Relaxed structures from a DFT study of these cases:
- an inhibitor layer of thiophene (bound by thiophene → C4H3S* + ½ H2) on bare Cu(111)
- a full inhibitor layer of thiophene (bound by thiophene → C4H3S* + ½ H2) on bare Cu(111)

They can include metastable forms and reference structures, such as a clean host or a free molecule. Learned potentials proposed many of the starting structures, and made any amorphous part.

A slab (C24Cu108H18S6), relaxed in r2SCAN+rVV10 with the first 54 atoms held:
156
Lattice="13.0813 0 0 -6.5407 11.3288 0 0 0 25" pbc="T T F"
Cu 2.907 0 6
Cu 7.267 0 6
Cu 11.628 0 6
Cu 0.727 1.259 6
Cu 5.087 1.259 6
Cu 9.448 1.259 6
Cu -1.454 2.518 6
Cu 2.907 2.518 6
Cu 7.267 2.518 6
Cu 0.727 3.776 6
Cu 5.087 3.776 6
Cu 9.448 3.776 6
Cu -1.454 5.035 6
Cu 2.907 5.035 6
Cu 7.267 5.035 6
Cu -3.634 6.294 6
Cu 0.727 6.294 6
Cu 5.087 6.294 6
Cu -1.454 7.553 6
Cu 2.907 7.553 6
Cu 7.267 7.553 6
Cu -3.634 8.811 6
Cu 0.727 8.811 6
Cu 5.087 8.811 6
Cu -5.814 10.07 6
Cu -1.453 10.07 6
Cu 2.907 10.07 6
Cu 1.454 0 8.056
Cu 5.814 0 8.056
Cu 10.174 0 8.056
Cu -0.727 1.259 8.056
Cu 3.634 1.259 8.056
Cu 7.994 1.259 8.056
Cu 1.454 2.518 8.056
Cu 5.814 2.518 8.056
Cu 10.174 2.518 8.056
Cu -0.727 3.776 8.056
Cu 3.634 3.776 8.056
Cu 7.994 3.776 8.056
Cu -2.907 5.035 8.056
Cu 1.454 5.035 8.056
Cu 5.814 5.035 8.056
Cu -0.727 6.294 8.056
Cu 3.634 6.294 8.056
Cu 7.994 6.294 8.056
Cu -2.907 7.553 8.056
Cu 1.454 7.553 8.056
Cu 5.814 7.553 8.056
Cu -5.087 8.811 8.056
Cu -0.727 8.811 8.056
Cu 3.634 8.811 8.056
Cu -2.907 10.07 8.056
Cu 1.454 10.07 8.056
Cu 5.814 10.07 8.056
Cu 6.504 1.243 10.093
Cu 2.187 1.258 10.089
Cu 10.892 1.278 10.127
Cu -0.026 2.509 10.091
Cu 4.355 2.504 10.099
Cu 8.73 2.475 10.104
Cu 2.19 3.752 10.088
Cu 6.515 3.756 10.077
Cu 10.904 3.769 10.093
Cu 0.002 5.044 10.141
Cu 4.383 5.043 10.127
Cu 8.717 5.022 10.059
Cu -2.166 6.265 10.125
Cu 2.18 6.29 10.079
Cu 6.535 6.3 10.087
Cu -0.007 7.53 10.108
Cu 8.698 7.559 10.13
Cu -2.193 8.781 10.089
Cu 2.203 8.819 10.132
Cu 6.524 8.793 10.116
Cu -4.358 10.038 10.089
Cu -0.026 10.036 10.096
Cu 4.342 10.056 10.119
Cu -2.179 11.303 10.126
Cu 2.171 11.316 10.088
Cu 6.531 11.318 10.067
Cu 4.34 7.536 10.168
Cu 7.272 4.975 12.044
Cu 11.678 0.027 12.076
Cu 0.73 1.251 12.095
Cu 7.264 2.48 12.069
Cu 0.777 3.743 12.072
Cu 9.4 3.761 12.08
Cu 2.928 4.996 12.06
Cu 9.423 6.244 12.062
Cu 0.712 8.828 12.082
Cu -5.821 10.088 12.099
Cu -3.687 11.307 12.073
Cu 0.633 11.31 12.064
Cu 5.034 1.217 12.225
Cu 9.431 1.23 12.215
Cu -1.44 2.529 12.244
Cu 2.913 2.505 12.198
Cu 5.097 3.752 12.157
Cu -1.457 4.98 12.231
Cu 5.115 6.235 12.229
Cu 0.748 6.284 12.219
Cu -1.445 7.507 12.152
Cu 7.269 7.54 12.197
Cu 2.86 7.551 12.21
Cu -3.658 8.814 12.212
Cu 5.067 8.867 12.168
Cu -1.479 9.996 12.19
Cu 2.876 10.131 12.253
C 5.937 6.998 13.841
C 9.472 0.051 13.9
C 4.381 2.108 13.873
C -1.631 3.632 13.9
C 1.748 6.94 13.858
C -2.561 8.838 13.852
H 7.868 6.138 14.41
H 11.555 0.066 14.546
H 2.46 1.316 14.547
S 5.021 8.334 14.519
H 0.382 4.106 14.589
C 7.141 6.932 14.554
S -2.302 7.28 14.616
H 0.74 8.737 14.584
H -2.307 10.874 14.597
S 5.537 3.171 14.659
S 9.909 3.616 14.732
S 2.613 5.674 14.693
C 10.508 0.11 14.838
S 7.979 0.209 14.794
C 3.305 1.964 14.76
C -0.672 4.033 14.833
C 1.318 7.851 14.826
C -2.217 9.813 14.794
C 7.31 7.934 15.553
C 6.25 8.789 15.638
C 3.418 2.682 15.972
C -1.769 9.314 16.038
C 4.583 3.399 16.063
C -1.169 4.333 16.12
C 1.688 7.535 16.148
C -1.757 7.944 16.098
C 10.104 0.255 16.179
C 10.553 4.164 16.219
C 2.4 6.362 16.241
H 8.192 8.009 16.177
C 8.738 0.322 16.317
H 6.107 9.617 16.315
H 2.667 2.659 16.752
H 4.931 4.016 16.878
H -0.541 4.656 16.942
H -1.457 7.305 16.913
H -1.475 9.95 16.865
H 10.791 0.331 17.013
H 1.442 8.154 17.002
H 9.921 4.307 17.083
H 2.811 5.897 17.124
H 8.164 0.442 17.224
